Relaxed point defects in In3GeCaN5 (C2221)

Each is one defect in a periodic cell, named by the atoms that it adds and removes. Nearby atoms may have rearranged, and its site needn't be the most stable one. Unless it was free, the lattice is the bulk crystal's, which may come from another functional.

One interstitial N atom (Ca8Ge8In24N41, charge +3), loosely relaxed in r2SCAN:
81
Lattice="10.2881 0 0 5.1441 0 10.2671 -2.572 -11.2014 0" pbc="T T T"
N 6.294 -9.045 0.095
N 1.16 -8.766 0.129
N -1.075 -6.753 0.16
N 4.357 -6.646 0.507
In 7.906 -5.415 1.122
In 2.479 -10.07 1.23
In 7.818 -10.068 1.327
Ge 5.148 -8.348 1.28
Ge 0.004 -7.809 1.276
N 5.162 -5.949 1.281
Ca -0.009 -3.362 1.275
Ca 5.161 -3.444 1.283
In 2.586 -1.176 1.281
In 7.708 -1.143 1.274
In 2.389 -5.419 1.429
N 5.954 -6.657 2.057
N 9.142 -8.766 2.426
N 1.081 -6.753 2.395
N 3.996 -9.043 2.46
N 1.301 -11.196 2.582
N 9.078 -0.026 2.558
N 1.447 -2.34 2.723
N 6.605 -2.347 2.712
N 8.8 -4.493 2.773
N 3.621 -4.401 2.803
Ca 7.669 -7.531 3.782
Ge 7.704 -3.368 3.831
In 5.137 -1.206 3.843
In 5.203 -10.166 3.935
In -0.044 -10.016 3.862
Ca 2.561 -7.825 3.862
In 10.296 -5.607 3.893
Ge 2.534 -3.319 3.89
In 10.286 -1.217 3.879
In 4.987 -5.432 4.034
N 6.635 -4.498 4.902
N 1.467 -4.442 4.943
N 8.8 -2.36 4.968
N 3.691 -2.347 4.985
N 8.925 -11.172 5.142
N 6.285 -8.777 5.208
N 6.37 -0.032 5.16
N 1.086 -8.855 5.306
N 4.025 -6.762 5.336
N 9.189 -6.753 5.34
In 2.573 -9.983 6.407
In 7.723 -9.905 6.416
Ge 5.157 -7.829 6.396
Ge 10.281 -7.824 6.426
In 2.581 -5.558 6.412
In 7.71 -5.615 6.408
Ca 5.181 -3.368 6.443
Ca 10.252 -3.419 6.386
In 7.732 -1.152 6.442
In 12.852 -1.138 6.38
N 4.06 -8.856 7.514
N 6.247 -6.761 7.484
N 11.419 -6.758 7.483
N 9.152 -8.765 7.618
N 6.511 -11.178 7.673
N 3.931 -0.024 7.67
N 11.745 -2.346 7.81
N 8.794 -4.531 7.932
N 3.688 -4.426 7.871
N 6.65 -2.363 7.88
In 10.46 -5.436 8.802
In 10.227 -10.163 8.886
In 5.13 -5.608 8.923
Ge 12.911 -3.296 8.922
In 10.268 -1.241 8.95
In 5.202 -10.009 8.957
Ca 12.873 -7.828 8.965
Ca 7.769 -7.515 9.045
Ge 7.73 -3.396 9.002
In 5.189 -1.186 8.974
N 11.829 -4.386 10.012
N 6.624 -4.506 10.054
N 8.838 -2.385 10.117
N 13.99 -2.305 10.091
N 3.871 -11.187 10.247
N 11.49 -0.034 10.251

One interstitial N atom (Ca8Ge8In24N41, charge -1), loosely relaxed in r2SCAN:
81
Lattice="10.2881 0 0 5.1441 0 10.2671 -2.572 -11.2014 0" pbc="T T T"
N 1.339 -0.094 0.002
N 6.28 -7.779 0.143
N 1.12 -8.833 0.151
N -0.963 -6.642 0.203
N 3.853 -6.538 0.334
In 7.831 -10.037 1.235
In 7.653 -5.761 1.219
In 2.594 -9.951 1.26
Ge 0.025 -7.784 1.28
Ca 5.185 -3.658 1.299
Ca -0.138 -3.474 1.319
In 2.632 -1.233 1.284
In 7.699 -1.124 1.262
Ge 4.996 -7.508 1.435
In 2.415 -5.436 1.355
N 4.057 -8.817 2.398
N 9.164 -8.795 2.398
N 1.075 -6.732 2.425
N 1.358 -11.182 2.546
N 6.499 -11.174 2.532
N 6.08 -6.471 2.537
N 6.6 -2.367 2.693
N 1.405 -2.341 2.69
N 8.71 -4.554 2.799
N 3.589 -4.398 2.828
In -0.004 -10.022 3.82
In 5.165 -10.027 3.826
Ca 7.649 -7.661 3.799
In 5.141 -1.224 3.818
In 10.269 -1.2 3.844
Ca 2.587 -7.72 3.868
In 10.237 -5.609 3.877
Ge 7.696 -3.387 3.857
Ge 2.5 -3.326 3.857
In 5.059 -5.429 4.025
N 11.705 -4.409 4.93
N 6.595 -4.335 5.048
N 8.848 -2.368 4.969
N 3.645 -2.326 4.951
N 8.931 -11.167 5.108
N 6.396 -0.006 5.096
N 1.114 -8.859 5.268
N 6.267 -8.819 5.26
N 9.144 -6.761 5.332
N 4.03 -6.723 5.389
In 2.581 -10.001 6.412
In 7.731 -9.929 6.414
Ge 5.153 -7.822 6.415
Ge 10.296 -7.804 6.386
In 7.696 -5.581 6.438
In 2.561 -5.502 6.377
In 12.812 -1.169 6.377
In 7.758 -1.131 6.401
Ca 10.234 -3.525 6.488
Ca 5.13 -3.262 6.472
N 11.38 -6.676 7.379
N 4.084 -8.909 7.504
N 6.241 -6.757 7.51
N 9.211 -8.823 7.555
N 3.976 -0.145 7.6
N 6.536 -11.19 7.694
N 11.739 -2.371 7.833
N 3.685 -4.433 7.877
N 6.708 -2.331 7.865
N 8.798 -4.58 7.985
Ca 2.735 -7.55 8.833
In 10.367 -10.122 8.865
In 5.158 -10.058 8.987
Ca 7.749 -7.702 9.024
In 5.205 -5.527 8.96
Ge 7.774 -3.391 9.006
Ge 12.854 -3.389 8.974
In 5.2 -1.253 9.01
In 10.31 -1.228 8.998
In 10.343 -5.803 9.054
N 11.845 -9.109 9.982
N 11.81 -4.521 10.012
N 6.554 -4.304 10.089
N 8.925 -2.421 10.148
N 13.948 -2.333 10.096
N 8.969 -11.158 10.23

One interstitial N atom (Ca8Ge8In24N41, charge -3), loosely relaxed in r2SCAN:
81
Lattice="10.2881 0 0 5.1441 0 10.2671 -2.572 -11.2014 0" pbc="T T T"
N 6.348 -8.8 0.074
N 1.102 -8.904 0.175
N -1.135 -6.796 0.174
N 4.078 -6.721 0.231
In 2.569 -1.326 1.081
In 7.742 -10.002 1.24
Ge 5.213 -7.83 1.239
Ca -0.029 -3.472 1.239
In 7.705 -1.13 1.235
Ge -0.009 -7.852 1.264
In 2.568 -5.588 1.279
In 7.723 -5.567 1.265
Ca 5.124 -3.273 1.345
In 2.555 -10.103 1.395
N 4.564 -0.982 1.529
N 4.173 -8.861 2.346
N 1.082 -6.758 2.326
N 6.277 -6.722 2.325
N 9.174 -8.865 2.412
N 9.106 -0.017 2.539
N 3.648 -4.456 2.741
N 1.435 -2.359 2.653
N 8.85 -4.502 2.763
N 6.758 -2.347 2.753
N 2.01 -10.21 3.592
In 5.126 -1.099 3.69
In 5.116 -10.12 3.835
Ca 2.545 -7.92 3.768
Ca 7.689 -7.781 3.82
In 10.309 -5.651 3.836
In 5.122 -5.635 3.775
Ge 2.559 -3.355 3.796
Ge 7.782 -3.399 3.857
In 10.304 -1.227 3.852
In 0.006 -9.862 4.019
N 1.489 -4.454 4.879
N 6.591 -4.471 4.866
N 3.641 -2.276 4.88
N 8.947 -2.465 5.03
N 8.906 -11.144 5.148
N 6.542 -0.167 5.195
N 6.247 -8.869 5.272
N 4.041 -6.771 5.27
N 9.13 -6.708 5.301
N 1.052 -8.574 5.478
In 2.547 -10.027 6.14
In 7.586 -5.667 6.338
In 2.562 -5.625 6.33
Ca 5.085 -3.416 6.284
Ge 5.092 -7.875 6.375
In 12.796 -1.17 6.388
In 7.688 -9.958 6.485
Ge 10.199 -7.64 6.527
Ca 10.292 -3.647 6.485
In 7.819 -1.242 6.471
N 3.963 -8.893 7.474
N 6.161 -6.811 7.479
N 11.284 -6.487 7.536
N 1.351 -11.191 7.558
N 9.111 -8.74 7.604
N 8.672 -4.654 7.833
N 3.631 -4.465 7.838
N 6.535 -2.441 7.769
N 9.092 -0.029 7.782
N 11.691 -2.357 7.854
In 5.119 -10.029 8.947
In 10.353 -9.996 8.884
Ca 12.82 -7.689 8.862
In 5.058 -5.656 8.931
Ge 7.592 -3.548 8.857
Ge 12.847 -3.363 8.944
In 5.12 -1.216 8.868
Ca 7.678 -7.68 9.057
In 10.225 -5.47 9.093
In 10.264 -1.218 9.199
N 8.749 -2.647 9.916
N 6.54 -4.588 10.022
N 13.992 -2.353 10.048
N 11.777 -4.377 10.103
N 9.104 -11.091 10.163
N 6.355 -0.043 10.191

One interstitial N atom (Ca8Ge8In24N41, charge +2, atomic moments summing to 0.7 μB), loosely relaxed in r2SCAN:
81
Lattice="10.2881 0 0 5.1441 0 10.2671 -2.572 -11.2014 0" pbc="T T T"
N 6.276 -9.026 0.117
N 1.162 -8.765 0.132
N -1.081 -6.75 0.155
N 4.329 -6.619 0.478
In 7.84 -5.469 1.143
In 2.496 -10.056 1.239
In 7.798 -10.056 1.321
Ge 5.141 -8.25 1.288
Ge 0 -7.8 1.274
N 5.172 -5.857 1.264
Ca -0.007 -3.423 1.275
Ca 5.156 -3.439 1.282
In 2.577 -1.18 1.281
In 7.716 -1.155 1.275
In 2.454 -5.476 1.407
N 5.968 -6.626 2.094
N 9.139 -8.768 2.421
N 1.074 -6.747 2.393
N 4.004 -9.025 2.454
N 1.298 -11.194 2.576
N 9.075 -0.028 2.563
N 1.433 -2.345 2.72
N 6.608 -2.347 2.721
N 8.786 -4.507 2.773
N 3.611 -4.396 2.815
Ca 7.651 -7.52 3.761
Ge 7.702 -3.384 3.838
In 5.13 -1.208 3.84
In 5.194 -10.15 3.922
In -0.048 -10.01 3.855
Ca 2.566 -7.809 3.855
In 10.291 -5.609 3.888
Ge 2.526 -3.327 3.89
In 10.281 -1.224 3.88
In 5.01 -5.496 3.969
N 6.627 -4.51 4.902
N 11.746 -4.444 4.952
N 8.805 -2.377 4.977
N 3.674 -2.332 4.984
N 8.92 -11.166 5.136
N 6.285 -8.779 5.209
N 6.37 -0.033 5.155
N 1.09 -8.854 5.3
N 4.027 -6.761 5.344
N 9.186 -6.764 5.336
In 2.576 -9.981 6.405
In 7.721 -9.9 6.415
Ge 5.157 -7.828 6.398
Ge 10.285 -7.824 6.428
In 2.583 -5.563 6.414
In 7.712 -5.616 6.409
Ca 5.177 -3.383 6.412
Ca 10.264 -3.431 6.413
In 7.732 -1.157 6.438
In 12.853 -1.117 6.381
N 4.06 -8.858 7.518
N 6.256 -6.773 7.491
N 11.42 -6.757 7.485
N 9.156 -8.774 7.615
N 6.51 -11.181 7.671
N 3.937 -0.012 7.68
N 11.762 -2.327 7.811
N 8.801 -4.533 7.931
N 3.702 -4.422 7.86
N 6.645 -2.374 7.869
In 10.236 -10.15 8.91
In 5.133 -5.612 8.926
In 10.437 -5.489 8.864
Ge 12.923 -3.299 8.919
In 5.209 -10.005 8.959
Ca 12.865 -7.838 8.972
Ge 7.729 -3.407 8.998
In 5.2 -1.189 8.974
In 10.272 -1.239 8.952
Ca 7.796 -7.508 9.065
N 11.842 -4.371 9.997
N 6.634 -4.52 10.053
N 8.83 -2.378 10.109
N 14.009 -2.308 10.092
N 3.87 -11.177 10.248
N 11.492 -0.04 10.258

One interstitial N atom (Ca8Ge8In24N41, charge -2, atomic moments summing to 0.7 μB), loosely relaxed in r2SCAN:
81
Lattice="10.2881 0 0 5.1441 0 10.2671 -2.572 -11.2014 0" pbc="T T T"
N 6.326 -8.814 0.069
N 1.098 -8.889 0.157
N -1.106 -6.753 0.195
N 4.071 -6.734 0.208
In 2.5 -1.298 1.099
In 7.725 -9.985 1.245
Ge 5.198 -7.832 1.23
In 7.717 -1.149 1.248
In 2.564 -10.088 1.312
Ge -0.002 -7.841 1.27
In 2.587 -5.593 1.277
In 7.708 -5.56 1.268
Ca -0.029 -3.512 1.254
Ca 5.119 -3.228 1.341
N 4.448 -0.922 1.688
N 4.156 -8.886 2.319
N 1.107 -6.764 2.333
N 6.256 -6.725 2.314
N 9.155 -8.841 2.407
N 9.099 -0.016 2.538
N 3.665 -4.436 2.724
N 1.42 -2.37 2.667
N 8.836 -4.518 2.781
N 6.742 -2.337 2.772
N 1.894 -10.274 3.432
In 5.133 -10.094 3.824
Ca 2.546 -7.968 3.754
Ca 7.692 -7.723 3.82
In 10.326 -5.654 3.834
In 5.114 -5.632 3.774
Ge 2.569 -3.357 3.795
In 5.145 -1.123 3.776
Ge 7.769 -3.41 3.863
In 10.285 -1.24 3.85
In -0.062 -9.891 3.998
N 1.504 -4.46 4.874
N 6.6 -4.495 4.875
N 3.659 -2.304 4.906
N 8.912 -2.447 5.031
N 8.897 -11.175 5.148
N 6.495 -0.083 5.197
N 6.252 -8.848 5.258
N 4.028 -6.787 5.254
N 9.173 -6.722 5.315
N 1.075 -8.67 5.448
In 2.562 -10.006 6.283
In 2.569 -5.632 6.332
Ca 5.095 -3.464 6.318
Ge 5.104 -7.852 6.37
In 7.636 -5.652 6.353
In 7.785 -1.216 6.446
In 12.819 -1.172 6.38
In 7.691 -9.946 6.453
Ge 10.238 -7.695 6.51
Ca 10.301 -3.629 6.451
N 3.991 -8.855 7.506
N 6.176 -6.779 7.464
N 11.316 -6.55 7.527
N 9.128 -8.771 7.591
N 3.914 -0.011 7.605
N 9.076 -0.004 7.734
N 8.715 -4.606 7.848
N 6.55 -2.427 7.774
N 11.721 -2.379 7.821
N 3.631 -4.489 7.86
In 10.331 -10.019 8.91
Ca 12.846 -7.672 8.906
In 5.097 -5.637 8.944
Ge 7.638 -3.498 8.874
In 5.12 -1.24 8.895
In 5.125 -10.031 8.95
Ca 7.681 -7.685 9.026
Ge 12.849 -3.379 8.95
In 10.283 -1.231 9.047
In 10.248 -5.504 9.069
N 8.774 -2.529 9.929
N 6.585 -4.547 10.026
N 11.756 -4.374 10.104
N 13.99 -2.376 10.066
N 9.056 -11.165 10.161
N 6.337 -0.018 10.189

One interstitial Ca atom (Ca9Ge8In24N40, charge +2), relaxed in r2SCAN:
81
Lattice="10.2881 0 0 5.1441 0 10.2671 -2.572 -11.2014 0" pbc="T T T"
N 6.339 -0.064 0.036
N 1.134 -8.794 0.128
N 6.2 -8.773 0.148
N -1.063 -6.757 0.167
N 4.096 -6.518 0.236
In 7.83 -5.579 1.232
In 7.681 -9.896 1.26
In 2.586 -9.831 1.286
Ge -0.009 -7.822 1.275
Ge 5.133 -7.705 1.274
In 2.441 -5.586 1.314
Ca 5.127 -4.394 1.269
Ca 0 -3.496 1.278
Ca 5.13 -1.591 1.27
In 7.917 -1.158 1.295
In 2.349 -1.13 1.25
N 6.189 -6.535 2.309
N 9.165 -8.837 2.399
N 4.032 -8.732 2.416
N 1.038 -6.748 2.381
N 3.943 -0.056 2.517
N 6.508 -11.129 2.583
N 6.588 -2.394 2.705
N 1.406 -2.343 2.735
N 8.811 -4.465 2.78
N 3.561 -4.494 2.851
In -0.013 -10.05 3.817
In 5.127 -9.983 3.836
Ca 7.684 -7.658 3.793
Ge 7.706 -3.4 3.85
Ca 2.537 -7.691 3.885
In 10.269 -5.61 3.88
Ge 2.522 -3.36 3.879
In 10.261 -1.187 3.877
In 5.095 -5.602 3.968
In 5.145 -1.217 4.042
N 6.62 -4.457 4.939
N 11.726 -4.449 4.943
N 3.646 -2.358 5.022
N 8.785 -2.326 4.956
N 8.929 -11.167 5.128
N 3.806 -11.126 5.153
N 6.244 -8.78 5.24
N 1.084 -8.871 5.259
N 9.174 -6.763 5.326
N 4.02 -6.744 5.378
In 2.555 -9.917 6.44
In 7.711 -9.888 6.375
Ge 5.139 -7.81 6.423
Ge 10.269 -7.843 6.39
In 2.558 -5.554 6.411
In 7.71 -5.606 6.395
Ca 5.156 -3.453 6.439
Ca 10.255 -3.426 6.376
In 7.705 -1.125 6.4
In 12.848 -1.094 6.412
N 11.396 -6.775 7.431
N 6.241 -6.738 7.481
N 6.471 -11.135 7.637
N 4.041 -8.828 7.555
N 9.158 -8.816 7.572
N 1.324 -11.158 7.709
N 11.772 -2.361 7.801
N 6.622 -2.326 7.845
N 3.679 -4.456 7.873
N 8.794 -4.458 7.864
In 10.326 -5.601 8.83
In 10.271 -1.209 8.769
In 5.135 -5.615 8.939
Ge 12.892 -3.366 8.94
In 5.148 -1.194 8.937
In 5.163 -9.999 8.969
In 10.254 -10.03 9.001
Ca 12.85 -7.721 8.962
Ca 7.749 -7.615 8.995
Ge 7.702 -3.402 8.956
N 6.605 -4.473 10.028
N 11.847 -4.498 9.962
N 8.816 -2.383 10.097
N 14.018 -2.363 10.083
N 3.747 -11.119 10.219

One interstitial Ge atom (Ca8Ge9In24N40, charge +4), loosely relaxed in r2SCAN:
81
Lattice="10.2881 0 0 5.1441 0 10.2671 -2.572 -11.2014 0" pbc="T T T"
N 3.962 -11.134 0.145
N 1.059 -8.759 0.104
N -1.119 -6.7 0.202
N 4.076 -6.613 0.186
N 6.165 -8.975 0.26
In 2.3 -9.98 1.246
Ge 5.142 -10.183 1.278
In 7.987 -9.992 1.318
Ge -0.021 -7.737 1.288
Ge 5.161 -7.549 1.283
In 2.534 -5.568 1.3
In 7.752 -5.494 1.264
Ca 0.087 -3.568 1.264
Ca 5.055 -3.633 1.297
In 7.696 -1.739 1.259
In 2.581 -1.217 1.294
N 4.141 -8.962 2.302
N 6.314 -11.145 2.407
N 1.091 -6.722 2.374
N 6.242 -6.596 2.374
N 9.201 -8.763 2.472
N 3.871 0 2.601
N 1.435 -2.358 2.707
N 3.595 -4.506 2.818
N 8.815 -4.408 2.78
N 6.505 -2.485 2.753
Ca 2.578 -7.791 3.811
In 10.283 -1.272 3.846
In 5.12 -1.24 3.845
In -0.017 -10.016 3.9
Ca 7.705 -7.629 3.882
In 10.296 -5.581 3.875
In 5.101 -5.549 3.929
Ge 2.544 -3.388 3.87
Ge 7.694 -3.417 3.901
In 5.156 -10.095 4.133
N 8.785 -2.291 4.949
N 6.628 -4.484 4.971
N 11.743 -4.437 4.957
N 3.675 -2.363 4.961
N 8.896 -11.192 5.098
N 6.331 -0.05 5.182
N 1.113 -8.82 5.287
N 6.285 -8.806 5.313
N 4.026 -6.796 5.303
N 9.213 -6.688 5.359
In 7.716 -9.969 6.42
In 2.571 -9.94 6.414
Ge 5.134 -7.786 6.431
Ge 10.298 -7.771 6.403
In 2.559 -5.626 6.382
In 7.727 -5.573 6.448
Ca 5.149 -3.427 6.434
Ca 10.282 -3.404 6.399
In 12.855 -1.179 6.351
In 7.719 -1.184 6.477
N 4.028 -8.829 7.549
N 9.14 -8.785 7.518
N 11.408 -6.774 7.526
N 6.224 -6.716 7.478
N 3.955 -0.045 7.649
N 6.536 -11.199 7.734
N 3.654 -4.5 7.841
N 8.84 -4.426 7.889
N 6.629 -2.362 7.884
N 11.78 -2.296 7.862
In 10.274 -10.08 8.692
In 5.156 -10.025 8.934
In 5.122 -5.606 8.946
In 10.343 -5.532 8.916
Ge 12.89 -3.412 8.9
Ca 12.854 -7.784 9.014
Ca 7.715 -7.634 8.978
Ge 7.738 -3.397 8.988
In 10.283 -1.29 8.983
In 5.178 -1.227 8.981
N 6.664 -4.527 10.013
N 11.789 -4.386 10.049
N 14.069 -2.469 10.05
N 8.856 -2.373 10.147
N 6.43 -0.015 10.244

One interstitial Ge atom (Ca8Ge9In24N40, charge +2), loosely relaxed in r2SCAN:
81
Lattice="10.2881 0 0 5.1441 0 10.2671 -2.572 -11.2014 0" pbc="T T T"
N 3.942 -11.128 0.123
N 1.055 -8.738 0.096
N -1.131 -6.697 0.199
N 4.084 -6.596 0.19
N 6.159 -8.968 0.273
In 2.289 -9.997 1.226
Ge 5.138 -10.197 1.281
In 7.992 -10.009 1.343
Ge -0.02 -7.728 1.282
Ge 5.163 -7.553 1.284
In 2.539 -5.561 1.3
In 7.746 -5.493 1.265
Ca 0.081 -3.567 1.266
Ca 5.056 -3.642 1.289
In 7.687 -1.708 1.256
In 2.578 -1.215 1.297
N 4.14 -8.954 2.292
N 6.331 -11.143 2.423
N 1.096 -6.715 2.371
N 6.24 -6.589 2.378
N 9.21 -8.742 2.474
N 1.287 -11.199 2.608
N 1.433 -2.378 2.713
N 3.6 -4.506 2.819
N 8.817 -4.42 2.779
N 6.499 -2.515 2.751
Ca 2.588 -7.802 3.797
In 5.125 -1.236 3.837
In 10.278 -1.248 3.838
In -0.023 -10.016 3.904
Ca 7.708 -7.625 3.877
In 10.304 -5.579 3.872
In 5.104 -5.546 3.928
Ge 2.546 -3.393 3.873
Ge 7.697 -3.427 3.899
In 5.173 -10.098 4.135
N 6.63 -4.492 4.977
N 11.749 -4.445 4.964
N 3.679 -2.372 4.964
N 8.789 -2.314 4.952
N 8.902 -11.195 5.113
N 6.332 -0.052 5.181
N 1.122 -8.803 5.282
N 6.293 -8.784 5.32
N 4.025 -6.799 5.297
N 9.217 -6.679 5.355
In 7.719 -9.968 6.423
In 2.575 -9.946 6.411
Ge 5.139 -7.779 6.433
Ge 10.302 -7.764 6.398
In 2.564 -5.633 6.384
In 7.728 -5.578 6.449
Ca 5.153 -3.427 6.43
Ca 10.284 -3.408 6.397
In 12.856 -1.179 6.359
In 7.715 -1.185 6.472
N 4.027 -8.814 7.548
N 9.139 -8.76 7.511
N 11.415 -6.777 7.533
N 6.223 -6.709 7.489
N 3.954 -0.039 7.646
N 9.098 0.001 7.722
N 3.657 -4.499 7.832
N 8.84 -4.433 7.887
N 6.621 -2.372 7.887
N 11.768 -2.316 7.863
In 10.253 -10.088 8.688
In 5.159 -10.025 8.929
In 5.115 -5.602 8.948
In 10.346 -5.531 8.915
Ge 12.89 -3.417 8.896
Ca 12.848 -7.81 9.024
Ca 7.724 -7.627 8.984
Ge 7.735 -3.403 8.988
In 10.284 -1.264 8.995
In 5.17 -1.218 8.987
N 6.658 -4.529 10.017
N 11.791 -4.391 10.047
N 14.067 -2.488 10.053
N 8.85 -2.391 10.147
N 6.437 -0.008 10.239

One interstitial Ge atom (Ca8Ge9In24N40, charge +3, atomic moments summing to 0.7 μB), loosely relaxed in r2SCAN:
81
Lattice="10.2881 0 0 5.1441 0 10.2671 -2.572 -11.2014 0" pbc="T T T"
N 3.955 -11.132 0.135
N 1.057 -8.748 0.099
N -1.124 -6.696 0.202
N 4.081 -6.603 0.19
N 6.164 -8.968 0.265
In 2.296 -9.987 1.235
Ge 5.14 -10.184 1.279
In 7.988 -10.001 1.331
Ge -0.019 -7.733 1.284
Ge 5.162 -7.552 1.285
In 2.535 -5.564 1.3
In 7.75 -5.493 1.266
Ca 0.084 -3.566 1.265
Ca 5.057 -3.64 1.293
In 7.693 -1.724 1.257
In 2.578 -1.216 1.294
N 4.139 -8.958 2.3
N 6.319 -11.146 2.413
N 1.092 -6.717 2.373
N 6.24 -6.59 2.376
N 9.204 -8.752 2.471
N 3.867 0 2.603
N 1.435 -2.368 2.711
N 3.597 -4.506 2.819
N 8.818 -4.414 2.78
N 6.503 -2.501 2.752
Ca 2.582 -7.794 3.806
In 10.279 -1.259 3.839
In 5.125 -1.239 3.842
In -0.02 -10.016 3.898
Ca 7.705 -7.631 3.878
In 10.299 -5.581 3.876
In 5.103 -5.546 3.93
Ge 2.543 -3.392 3.873
Ge 7.698 -3.423 3.9
In 5.165 -10.099 4.134
N 8.787 -2.301 4.95
N 6.63 -4.487 4.975
N 11.745 -4.442 4.962
N 3.676 -2.366 4.963
N 8.898 -11.192 5.103
N 6.33 -0.051 5.184
N 1.116 -8.813 5.283
N 6.288 -8.797 5.318
N 4.026 -6.796 5.301
N 9.213 -6.687 5.356
In 7.718 -9.969 6.423
In 2.572 -9.942 6.415
Ge 5.136 -7.783 6.433
Ge 10.3 -7.768 6.4
In 2.561 -5.63 6.383
In 7.729 -5.576 6.448
Ca 5.151 -3.426 6.432
Ca 10.282 -3.406 6.398
In 12.852 -1.177 6.355
In 7.718 -1.185 6.475
N 4.027 -8.823 7.549
N 9.14 -8.773 7.514
N 11.41 -6.774 7.529
N 6.226 -6.713 7.483
N 3.955 -0.044 7.648
N 9.103 0.001 7.729
N 3.656 -4.501 7.837
N 8.839 -4.429 7.887
N 6.625 -2.366 7.886
N 11.773 -2.307 7.862
In 10.264 -10.084 8.69
In 5.159 -10.025 8.932
In 5.12 -5.606 8.945
In 10.341 -5.531 8.914
Ge 12.889 -3.417 8.898
Ca 12.852 -7.794 9.017
Ca 7.721 -7.632 8.98
Ge 7.737 -3.4 8.988
In 10.286 -1.276 8.99
In 5.174 -1.221 8.987
N 6.66 -4.528 10.014
N 11.789 -4.392 10.047
N 14.068 -2.48 10.05
N 8.854 -2.382 10.147
N 6.434 -0.009 10.241

One interstitial In atom (Ca8Ge8In25N40, charge +3), loosely relaxed in r2SCAN:
81
Lattice="10.2881 0 0 5.1441 0 10.2671 -2.572 -11.2014 0" pbc="T T T"
N 6.334 -0.001 0.043
N 6.304 -8.675 0.106
N 1.107 -8.803 0.182
N 4.026 -6.661 0.224
N -1.116 -6.642 0.226
In 2.57 -9.941 1.327
Ge -0.03 -7.799 1.292
Ge 5.134 -7.712 1.298
In 2.54 -5.528 1.307
Ca 0.017 -3.472 1.339
Ca 5.152 -3.549 1.252
In 7.694 -1.17 1.305
In 2.572 -1.124 1.296
In 7.703 -9.938 1.5
In 7.737 -5.496 1.478
N 1.029 -6.67 2.324
N 4.059 -8.794 2.388
N 6.228 -6.686 2.402
N 9.163 -8.761 2.479
N 1.332 -11.157 2.58
N 9.021 -0.009 2.594
N 6.579 -2.398 2.692
N 1.461 -2.301 2.725
N 3.649 -4.422 2.78
N 8.842 -4.394 2.863
In 5.134 -9.999 3.845
Ca 2.556 -7.668 3.792
In 5.122 -1.248 3.809
In -0.013 -10.033 3.868
Ca 7.702 -7.65 3.942
In 5.114 -5.56 3.873
In 10.296 -5.592 3.888
Ge 2.565 -3.331 3.853
Ge 7.698 -3.334 3.893
In 10.282 -1.218 3.882
N 6.617 -4.452 4.931
N 1.476 -4.421 4.914
N 3.68 -2.332 5.002
N 8.798 -2.303 5.005
N 6.38 -0.014 5.074
N 8.95 -11.184 5.155
N 1.091 -8.769 5.259
N 6.228 -8.828 5.304
N 4.036 -6.735 5.324
N 9.233 -6.671 5.411
In 2.568 -9.957 6.203
In 2.583 -5.543 6.34
In 7.711 -9.947 6.393
Ge 5.133 -7.774 6.42
Ge 10.292 -7.797 6.442
In 7.696 -5.548 6.418
Ca 5.139 -3.462 6.411
Ca 10.28 -3.425 6.396
In 12.857 -1.15 6.439
In 7.697 -1.122 6.424
N 6.232 -6.711 7.491
N 11.369 -6.647 7.519
N 4.009 -8.794 7.572
N 9.139 -8.777 7.555
N 1.344 -11.137 7.739
N 9.119 -0.022 7.68
N 3.658 -4.521 7.907
N 8.749 -4.359 7.866
N 11.762 -2.387 7.882
N 6.58 -2.318 7.855
In 10.103 -5.52 8.949
In 5.352 -10.05 8.981
In 10.071 -10.017 8.998
Ca 2.578 -9.693 8.974
Ca 7.684 -7.673 9.011
In 5.206 -5.557 8.973
Ge 12.854 -3.449 8.98
Ge 7.693 -3.317 8.997
In 5.086 -1.376 9.021
In 10.299 -1.258 8.999
In 12.67 -6.904 9.177
N 11.838 -4.71 9.989
N 6.629 -4.416 10.065
N 8.826 -2.34 10.14
N 13.919 -2.438 10.163
N 3.755 -11.141 10.262

One interstitial In atom (Ca8Ge8In25N40, charge +1), loosely relaxed in r2SCAN:
81
Lattice="10.2881 0 0 5.1441 0 10.2671 -2.572 -11.2014 0" pbc="T T T"
N 6.36 -0.045 -0.001
N 5.991 -8.744 0.137
N -1.09 -6.825 0.137
N 1.047 -9.027 0.203
N 3.975 -6.619 0.25
In -0.291 -10.647 1.024
In 7.744 -5.679 1.218
In 7.324 -9.883 1.27
Ge 0.001 -7.782 1.269
Ge 5.016 -7.717 1.329
In 2.508 -5.512 1.309
Ca 5.296 -3.75 1.284
Ca -0.092 -3.514 1.266
In 7.667 -1.241 1.273
In 2.702 -10.04 1.374
In 2.79 -1.911 1.561
N 9.195 -8.995 2.331
N 6.212 -6.696 2.346
N 1.058 -6.733 2.351
N 3.992 -8.785 2.507
N 8.977 -0.057 2.578
N 6.602 -2.457 2.717
N 3.979 -0.056 2.657
N 8.771 -4.572 2.767
N 3.643 -4.404 2.784
N 1.337 -2.681 2.898
Ca 7.752 -7.735 3.793
In 10.281 -1.262 3.819
In 5.098 -10.068 3.893
Ca 2.551 -7.615 3.91
In 10.269 -5.623 3.876
In 5.18 -5.536 3.855
Ge 7.74 -3.444 3.856
In 5.181 -1.342 3.91
In 0.039 -10.101 3.983
Ge 2.545 -3.553 4.038
N 1.513 -4.703 5.045
N 6.649 -4.462 4.974
N 3.666 -2.435 5.042
N 8.865 -2.424 4.967
N 11.49 -0.057 5.113
N 6.305 -8.845 5.208
N 6.394 -0.085 5.173
N 1.119 -8.821 5.284
N 9.198 -6.796 5.335
N 4.122 -6.636 5.305
Ge 5.2 -7.764 6.29
In 2.546 -10.026 6.372
In 7.732 -9.984 6.374
Ge 10.284 -7.843 6.442
In 7.722 -5.665 6.414
Ca 10.302 -3.555 6.425
In 7.757 -1.248 6.411
In 12.811 -1.218 6.419
Ca 5.188 -3.45 6.479
In 2.623 -5.726 6.558
N 4.001 -8.732 7.309
N 9.137 -8.853 7.545
N 6.274 -6.831 7.513
N 11.394 -6.857 7.571
N 3.837 -0.02 7.616
N 9.108 -0.054 7.662
N 3.714 -4.47 7.901
N 8.789 -4.54 7.879
N 11.724 -2.407 7.861
N 6.65 -2.316 7.943
In 5.147 -9.925 8.586
In 10.239 -10.093 8.939
In 5.148 -5.658 8.945
Ca 12.865 -8.03 9.012
In 10.3 -5.654 8.974
Ge 7.727 -3.468 8.977
Ge 12.895 -3.397 8.958
In 10.262 -1.292 9.027
In 5.135 -1.119 8.964
Ca 7.73 -7.796 9.054
N 3.317 -10.451 9.726
N 11.865 -4.558 9.989
N 6.569 -4.463 10.057
N 8.988 -2.662 10.129
N 13.984 -2.324 10.082
